Relaxed structures from a DFT study of S on As's site at the Ga core of the 30° Shockley partial in GaAs (F-43m)

They can include metastable forms and reference structures, such as a clean host or a free molecule. Learned potentials proposed many of the starting structures, and made any amorphous part.

The defect in the dipole's cell (As287Ga288S, charge -1), relaxed in r2SCAN:
576
Lattice="21.4436 -19.6645 0.9696 20.3312 19.6645 -0.8532 0 0 16.0337" pbc="T T T"
As 12.493 9.402 -0.364
Ga 28.724 10.243 -0.28
As 17.192 6.129 -0.19
As 24.149 6.127 -0.153
Ga 19.51 6.941 -0.154
Ga 26.45 6.951 -0.202
As 19.489 9.395 -0.164
As 26.428 9.398 -0.205
Ga 14.825 10.213 -0.237
Ga 21.804 10.213 -0.155
As 14.852 12.676 -0.207
Ga 24.214 3.677 -0.101
As 21.812 12.667 -0.116
Ga 17.185 13.484 -0.13
Ga 24.125 13.492 -0.141
As 24.157 15.943 -0.064
Ga 15.156 0.391 0.035
As 17.245 15.941 -0.042
Ga 19.577 16.775 -0.011
As 12.894 -0.438 0.064
Ga 26.86 -2.861 0.236
Ga 12.953 -2.891 0.264
As 31.645 -3.586 0.398
Ga 10.731 -6.25 0.473
Ga 31.622 -6.073 0.494
As 10.718 -3.846 0.475
As 8.399 -6.994 0.607
Ga 6.131 -2.872 0.744
Ga 34.001 -2.818 0.867
As 6.211 -0.41 0.935
Ga 3.955 0.419 0.982
As 41.194 -0.425 1.113
Ga 38.915 0.411 1.171
As 4.223 2.875 1.215
As 34.163 -0.377 1.295
Ga 6.593 3.664 1.291
As 6.64 6.132 1.377
Ga 34.493 3.76 1.517
As 34.532 6.194 1.543
Ga 8.985 6.921 1.548
Ga 11.326 10.248 1.613
As 11.414 2.793 1.674
As 32.204 2.977 1.656
As 13.685 6.121 1.714
Ga 29.904 6.999 1.678
As 29.897 9.434 1.692
Ga 13.727 3.656 1.785
As 27.619 6.14 1.789
Ga 16.009 6.94 1.799
As 15.998 9.4 1.781
As 22.961 9.392 1.845
Ga 18.323 10.212 1.838
Ga 25.27 10.212 1.81
As 25.268 12.658 1.845
As 9.513 -0.612 1.945
As 18.433 2.855 1.9
As 25.387 2.857 1.903
Ga 20.74 3.671 1.914
Ga 27.681 3.69 1.851
As 20.678 6.124 1.858
Ga 22.987 6.942 1.853
As 18.339 12.669 1.877
Ga 20.661 13.489 1.898
As 23.22 -0.42 2.044
As 30.039 -0.414 1.959
Ga 11.702 0.357 2.047
Ga 18.576 0.404 2.046
Ga 25.516 0.404 2.009
As 20.709 15.944 1.983
Ga 23.03 16.779 1.966
As 16.289 -0.419 2.075
As 18.707 -16.788 2.203
Ga 21.03 -15.959 2.177
As 21.045 -3.686 2.184
Ga 16.401 -2.87 2.199
Ga 23.355 -2.871 2.188
As 21.104 -13.504 2.253
Ga 16.506 -12.662 2.315
Ga 23.429 -12.687 2.266
As 16.506 -10.216 2.333
As 23.45 -10.229 2.29
Ga 18.817 -9.402 2.29
Ga 25.777 -9.418 2.336
As 18.793 -6.952 2.269
As 25.767 -6.959 2.306
Ga 14.159 -6.15 2.337
Ga 21.104 -6.138 2.254
As 14.111 -3.702 2.274
As 28.049 -3.682 2.284
Ga 30.368 -2.831 2.323
Ga 28.092 -6.14 2.377
Ga 32.168 0.638 2.379
As 30.448 -10.262 2.479
Ga 11.883 -9.437 2.459
As 11.87 -7.006 2.478
As 32.792 -6.936 2.534
Ga 9.555 -2.963 2.462
Ga 7.241 -6.186 2.631
As 7.254 -3.753 2.7
Ga 35.134 -6.156 2.758
As 35.189 -3.697 2.849
Ga 37.546 -2.895 2.944
Ga 7.533 0.381 2.931
As 2.817 -0.421 2.976
Ga 0.54 0.417 3.037
As 37.782 -0.44 3.16
Ga 35.505 0.36 3.259
As 7.785 2.829 3.3
As 35.614 2.851 3.463
Ga 10.163 3.584 3.602
As 10.161 6.074 3.585
Ga 33.381 7.004 3.564
As 12.493 9.404 3.645
Ga 31.074 3.849 3.677
As 31.054 6.261 3.678
Ga 12.489 6.926 3.692
Ga 28.739 10.231 3.722
As 14.932 2.846 3.831
As 28.839 2.86 3.838
As 17.19 6.126 3.82
Ga 26.46 6.956 3.803
As 19.489 9.394 3.844
As 26.434 9.402 3.801
Ga 14.824 10.217 3.774
As 14.846 12.681 3.807
As 21.919 2.854 3.927
Ga 17.247 3.669 3.884
Ga 24.219 3.674 3.904
As 24.158 6.126 3.853
Ga 19.508 6.939 3.856
Ga 21.806 10.213 3.854
As 21.816 12.668 3.891
Ga 17.179 13.486 3.885
Ga 24.131 13.492 3.867
As 24.172 15.945 3.943
Ga 22.055 0.402 4.037
Ga 28.907 0.378 3.981
As 17.234 15.943 3.98
Ga 19.566 16.775 4.004
As 12.806 -0.442 4.11
As 19.762 -0.416 4.053
As 26.626 -0.424 4.054
Ga 15.094 0.395 4.057
As 22.174 -16.784 4.174
Ga 17.577 -15.961 4.234
Ga 24.514 -15.96 4.191
As 17.575 -3.688 4.205
As 24.531 -3.694 4.217
Ga 19.874 -2.868 4.176
As 17.642 -13.504 4.3
As 24.585 -13.502 4.272
Ga 19.955 -12.683 4.267
Ga 26.923 -12.696 4.339
As 19.969 -10.227 4.291
Ga 15.352 -9.401 4.348
Ga 22.287 -9.412 4.291
As 15.328 -6.957 4.331
As 22.268 -6.958 4.268
Ga 17.631 -6.137 4.273
Ga 24.587 -6.148 4.294
Ga 12.943 -2.89 4.277
Ga 26.845 -2.87 4.252
As 13.051 -10.231 4.438
As 26.951 -10.23 4.353
As 29.297 -6.938 4.407
As 31.656 -3.587 4.4
Ga 29.286 -9.415 4.458
Ga 10.7 -6.167 4.484
Ga 31.626 -6.074 4.5
As 10.664 -3.725 4.49
As 8.397 -6.995 4.612
Ga 6.161 -2.896 4.748
Ga 34.035 -2.851 4.857
As 6.309 -0.434 4.901
Ga 32.25 0.651 4.864
Ga 4.027 0.412 4.969
As 41.152 -0.424 5.142
Ga 38.867 0.412 5.212
As 4.234 2.872 5.217
As 34.366 -0.434 5.283
Ga 6.598 3.669 5.291
As 6.643 6.135 5.38
Ga 34.509 3.76 5.48
As 34.54 6.195 5.54
As 32.226 2.979 5.628
Ga 8.988 6.919 5.556
Ga 11.326 10.249 5.622
As 11.393 2.794 5.681
As 13.679 6.114 5.725
Ga 29.9 7.015 5.708
As 29.895 9.446 5.718
Ga 13.719 3.646 5.798
Ga 27.666 3.691 5.825
As 27.618 6.143 5.799
Ga 16.006 6.935 5.808
As 15.997 9.396 5.789
Ga 18.323 10.208 5.846
Ga 25.272 10.208 5.819
As 30.24 -0.353 5.947
As 18.441 2.856 5.908
As 25.377 2.856 5.916
Ga 20.749 3.671 5.923
As 20.682 6.124 5.866
Ga 22.992 6.939 5.858
As 22.963 9.39 5.853
As 18.343 12.664 5.883
As 25.266 12.653 5.857
Ga 20.664 13.488 5.904
Ga 18.591 0.405 6.038
Ga 25.483 0.403 6.044
As 20.716 15.943 5.986
Ga 23.036 16.781 5.968
As 16.306 -0.42 6.057
As 23.197 -0.423 6.068
Ga 11.587 0.36 6.088
As 18.713 -16.788 6.224
Ga 21.034 -15.959 6.194
As 21.041 -3.687 6.196
Ga 16.405 -2.871 6.2
Ga 23.349 -2.873 6.199
As 21.104 -13.502 6.264
Ga 16.51 -12.659 6.316
Ga 23.429 -12.682 6.276
As 16.508 -10.213 6.342
As 23.453 -10.224 6.299
Ga 18.817 -9.401 6.299
Ga 25.781 -9.412 6.345
As 18.791 -6.951 6.28
As 25.776 -6.951 6.314
Ga 14.162 -6.15 6.339
Ga 21.102 -6.139 6.265
As 14.116 -3.703 6.275
As 28.073 -3.662 6.287
Ga 30.396 -2.789 6.316
Ga 11.882 -9.435 6.45
Ga 28.104 -6.126 6.382
As 30.449 -10.264 6.488
As 11.872 -7.005 6.452
As 32.788 -6.936 6.545
Ga 7.241 -6.197 6.644
Ga 9.538 -2.97 6.559
As 7.241 -3.763 6.728
Ga 35.127 -6.152 6.777
As 35.171 -3.69 6.882
Ga 37.523 -2.882 6.962
As 9.571 -0.605 7.021
As 2.845 -0.418 6.955
Ga 0.568 0.417 7.02
Ga 7.395 0.396 6.964
As 37.694 -0.42 7.208
Ga 35.405 0.444 7.337
As 7.761 2.833 7.309
As 35.598 2.902 7.475
Ga 10.154 3.575 7.619
As 10.156 6.067 7.597
Ga 33.378 6.999 7.56
Ga 31.073 3.749 7.659
As 31.073 6.191 7.676
Ga 12.484 6.924 7.7
As 12.492 9.403 7.653
Ga 28.73 10.234 7.738
As 14.94 2.843 7.838
As 28.814 2.886 7.836
As 17.192 6.128 7.827
Ga 26.457 6.946 7.812
As 26.432 9.394 7.813
Ga 14.825 10.212 7.782
As 14.851 12.676 7.813
Ga 28.997 0.441 7.91
As 21.922 2.853 7.943
Ga 17.249 3.673 7.889
Ga 24.225 3.675 7.92
As 24.155 6.126 7.866
Ga 19.51 6.94 7.863
As 19.489 9.395 7.853
Ga 21.806 10.213 7.861
As 21.813 12.667 7.9
Ga 17.185 13.484 7.888
Ga 24.126 13.491 7.875
As 26.702 -0.411 8.032
As 17.245 15.941 7.976
As 24.158 15.943 7.953
Ga 19.578 16.775 8.006
As 12.893 -0.438 8.081
As 19.74 -0.417 8.069
Ga 15.155 0.391 8.051
Ga 22.034 0.4 8.056
As 22.183 -16.785 8.185
Ga 17.58 -15.954 8.247
Ga 24.522 -15.962 8.198
As 17.566 -3.686 8.216
As 24.541 -3.685 8.222
Ga 19.867 -2.868 8.187
As 17.642 -13.498 8.308
As 24.588 -13.503 8.277
Ga 19.956 -12.68 8.276
Ga 26.926 -12.7 8.347
As 19.972 -10.225 8.299
Ga 22.29 -9.409 8.299
As 15.32 -6.958 8.341
As 22.274 -6.954 8.276
Ga 17.624 -6.136 8.282
Ga 24.594 -6.141 8.301
Ga 12.953 -2.892 8.281
Ga 26.858 -2.861 8.25
As 13.039 -10.227 8.444
As 26.952 -10.233 8.362
Ga 15.345 -9.404 8.354
As 29.293 -6.938 8.416
As 31.638 -3.588 8.409
Ga 29.285 -9.415 8.465
Ga 10.731 -6.251 8.489
Ga 31.621 -6.074 8.51
As 10.718 -3.847 8.492
As 8.402 -7.001 8.626
Ga 6.132 -2.873 8.761
Ga 33.99 -2.816 8.879
As 6.212 -0.411 8.952
Ga 3.956 0.419 8.998
As 41.194 -0.425 9.131
Ga 38.915 0.412 9.185
As 4.224 2.875 9.232
As 34.159 -0.367 9.308
Ga 6.593 3.664 9.308
As 6.64 6.133 9.394
Ga 34.503 3.765 9.508
As 34.534 6.199 9.548
Ga 8.986 6.922 9.565
Ga 11.327 10.25 9.63
As 11.414 2.793 9.69
As 32.2 3.014 9.682
As 13.685 6.121 9.731
Ga 29.91 6.993 9.692
As 29.899 9.43 9.72
Ga 13.727 3.656 9.801
As 27.624 6.139 9.811
Ga 16.01 6.939 9.816
As 15.999 9.399 9.799
Ga 25.27 10.212 9.825
As 18.434 2.855 9.916
As 25.397 2.857 9.932
Ga 20.741 3.671 9.93
Ga 27.692 3.688 9.867
As 20.679 6.124 9.875
Ga 22.988 6.941 9.868
As 22.962 9.392 9.862
Ga 18.323 10.212 9.854
As 18.34 12.669 9.893
As 25.268 12.658 9.862
Ga 20.662 13.489 9.914
As 9.514 -0.612 9.961
As 30.043 -0.41 9.975
Ga 25.521 0.404 10.024
As 20.71 15.944 10
Ga 23.031 16.779 9.982
As 16.289 -0.419 10.091
As 23.224 -0.419 10.062
Ga 11.702 0.358 10.064
Ga 18.576 0.404 10.062
As 18.713 -16.788 10.234
Ga 21.035 -15.958 10.203
As 21.046 -3.685 10.202
Ga 16.401 -2.87 10.216
Ga 23.356 -2.87 10.205
As 21.106 -13.503 10.271
Ga 16.509 -12.659 10.325
Ga 23.431 -12.686 10.284
As 16.508 -10.214 10.348
As 23.451 -10.228 10.308
Ga 18.818 -9.401 10.305
As 18.794 -6.951 10.286
As 25.769 -6.957 10.323
Ga 21.105 -6.137 10.271
As 14.111 -3.702 10.291
As 28.051 -3.678 10.299
Ga 30.371 -2.829 10.336
Ga 32.161 0.68 10.347
Ga 25.778 -9.416 10.353
Ga 14.158 -6.149 10.353
Ga 28.094 -6.138 10.393
As 30.449 -10.261 10.496
Ga 11.883 -9.436 10.471
As 11.87 -7.005 10.495
Ga 9.556 -2.963 10.479
As 32.791 -6.934 10.551
Ga 7.241 -6.186 10.647
As 7.255 -3.753 10.716
Ga 35.132 -6.149 10.776
As 35.183 -3.685 10.866
Ga 7.535 0.382 10.948
Ga 37.544 -2.895 10.96
As 2.818 -0.421 10.993
Ga 0.542 0.417 11.054
As 37.781 -0.439 11.176
Ga 35.503 0.353 11.273
As 7.786 2.829 11.316
As 35.592 2.845 11.471
Ga 10.164 3.584 11.618
As 10.162 6.074 11.602
Ga 33.388 7.009 11.565
Ga 31.067 3.855 11.676
As 31.064 6.262 11.716
Ga 12.489 6.926 11.708
As 12.494 9.405 11.662
Ga 28.736 10.236 11.739
As 14.931 2.846 11.847
As 17.189 6.125 11.836
Ga 26.456 6.959 11.816
As 26.432 9.405 11.819
Ga 14.824 10.218 11.79
As 14.847 12.684 11.822
As 21.917 2.853 11.945
As 28.853 2.852 11.878
Ga 17.246 3.669 11.9
Ga 24.215 3.675 11.921
As 24.156 6.127 11.87
Ga 19.507 6.939 11.871
As 19.489 9.394 11.861
Ga 21.805 10.214 11.87
As 21.816 12.668 11.907
Ga 17.18 13.487 11.901
Ga 24.131 13.493 11.883
Ga 28.913 0.369 12.003
As 17.234 15.944 11.996
As 24.173 15.946 11.959
Ga 19.567 16.775 12.02
As 12.805 -0.442 12.127
As 19.761 -0.417 12.07
As 26.629 -0.422 12.073
Ga 15.094 0.395 12.074
Ga 22.054 0.402 12.053
As 22.18 -16.784 12.196
Ga 24.519 -15.96 12.21
As 17.574 -3.689 12.222
As 24.534 -3.692 12.234
Ga 19.873 -2.868 12.194
Ga 17.571 -15.959 12.259
As 17.639 -13.504 12.314
As 24.587 -13.501 12.289
Ga 19.956 -12.683 12.284
As 19.968 -10.228 12.308
Ga 22.287 -9.412 12.308
As 15.328 -6.958 12.348
As 22.269 -6.957 12.285
Ga 17.631 -6.138 12.29
Ga 24.589 -6.146 12.312
Ga 12.943 -2.889 12.293
Ga 26.849 -2.868 12.269
Ga 26.925 -12.695 12.356
As 26.952 -10.228 12.371
Ga 15.353 -9.402 12.362
As 29.298 -6.935 12.424
As 31.654 -3.585 12.416
As 13.05 -10.229 12.454
Ga 29.287 -9.413 12.475
Ga 10.7 -6.167 12.501
Ga 31.628 -6.074 12.518
As 10.664 -3.724 12.507
As 8.396 -6.991 12.63
Ga 6.161 -2.895 12.763
Ga 32.241 0.664 12.835
Ga 34.023 -2.841 12.874
As 6.311 -0.433 12.917
Ga 4.029 0.412 12.986
As 41.151 -0.424 13.158
Ga 38.866 0.411 13.228
As 4.238 2.872 13.234
As 34.358 -0.408 13.309
Ga 6.601 3.669 13.308
As 6.644 6.135 13.397
Ga 34.521 3.757 13.493
S 32.224 3.019 13.628
As 34.514 6.188 13.556
Ga 8.989 6.92 13.573
Ga 11.327 10.249 13.639
As 11.393 2.794 13.698
As 13.68 6.114 13.741
Ga 29.887 7.025 13.726
As 29.892 9.452 13.736
Ga 13.719 3.646 13.815
Ga 27.656 3.7 13.844
As 27.61 6.148 13.817
Ga 16.006 6.935 13.824
As 15.998 9.396 13.804
Ga 25.269 10.21 13.835
As 18.436 2.856 13.924
As 25.372 2.856 13.932
Ga 20.743 3.671 13.938
As 20.68 6.124 13.882
Ga 22.988 6.941 13.874
As 22.961 9.392 13.87
Ga 18.323 10.208 13.862
As 18.343 12.664 13.899
As 25.265 12.656 13.873
Ga 20.664 13.488 13.92
As 30.253 -0.32 13.977
As 20.716 15.943 14.002
Ga 23.036 16.781 13.984
As 16.305 -0.421 14.073
As 23.194 -0.424 14.084
Ga 11.588 0.36 14.105
Ga 18.59 0.405 14.054
Ga 25.479 0.402 14.06
As 18.71 -16.789 14.242
Ga 21.035 -15.957 14.211
As 21.04 -3.69 14.213
Ga 16.404 -2.872 14.217
Ga 23.349 -2.875 14.216
As 21.105 -13.501 14.281
Ga 16.505 -12.675 14.333
Ga 23.431 -12.68 14.293
As 23.455 -10.222 14.316
Ga 18.812 -9.409 14.316
As 18.788 -6.958 14.297
As 25.782 -6.944 14.331
Ga 21.099 -6.142 14.281
As 14.115 -3.704 14.292
As 28.086 -3.645 14.305
Ga 30.417 -2.774 14.342
As 16.499 -10.226 14.359
Ga 25.784 -9.408 14.363
Ga 14.162 -6.151 14.356
Ga 28.111 -6.115 14.4
As 30.45 -10.263 14.505
Ga 11.882 -9.435 14.467
As 11.871 -7.005 14.469
As 32.789 -6.935 14.562
Ga 9.538 -2.969 14.576
Ga 7.238 -6.192 14.66
As 7.24 -3.76 14.745
Ga 35.127 -6.148 14.79
As 35.169 -3.684 14.894
Ga 37.524 -2.882 14.978
As 9.572 -0.604 15.041
As 2.845 -0.418 14.971
Ga 0.568 0.416 15.036
Ga 7.395 0.395 14.981
As 37.695 -0.42 15.224
As 7.762 2.832 15.326
Ga 35.406 0.432 15.371
As 35.564 2.893 15.498
Ga 10.154 3.574 15.636
As 10.156 6.067 15.614
Ga 33.385 7.001 15.593
Ga 31.062 3.764 15.725
As 31.079 6.195 15.679
Ga 12.485 6.924 15.717
As 28.812 2.88 15.839
Ga 28.988 0.435 15.945
As 14.939 2.843 15.855
Ga 17.248 3.673 15.907
As 26.694 -0.411 16.048
As 21.915 2.852 15.956
As 19.738 -0.418 16.085
Ga 22.031 0.4 16.072
As 22.185 -16.785 16.199
Ga 24.524 -15.961 16.213
As 17.565 -3.688 16.233
As 24.542 -3.685 16.239
Ga 19.866 -2.869 16.203
Ga 17.562 -15.954 16.254
As 17.635 -13.501 16.327
As 24.589 -13.502 16.294
Ga 19.954 -12.682 16.292
As 19.97 -10.227 16.316
Ga 22.288 -9.41 16.316
As 22.274 -6.955 16.292
Ga 17.623 -6.138 16.299
Ga 24.594 -6.141 16.317
Ga 26.927 -12.7 16.363
As 26.952 -10.232 16.379
Ga 15.346 -9.407 16.373
As 15.319 -6.96 16.358
As 29.294 -6.936 16.433
As 13.039 -10.227 16.462
Ga 29.285 -9.414 16.482
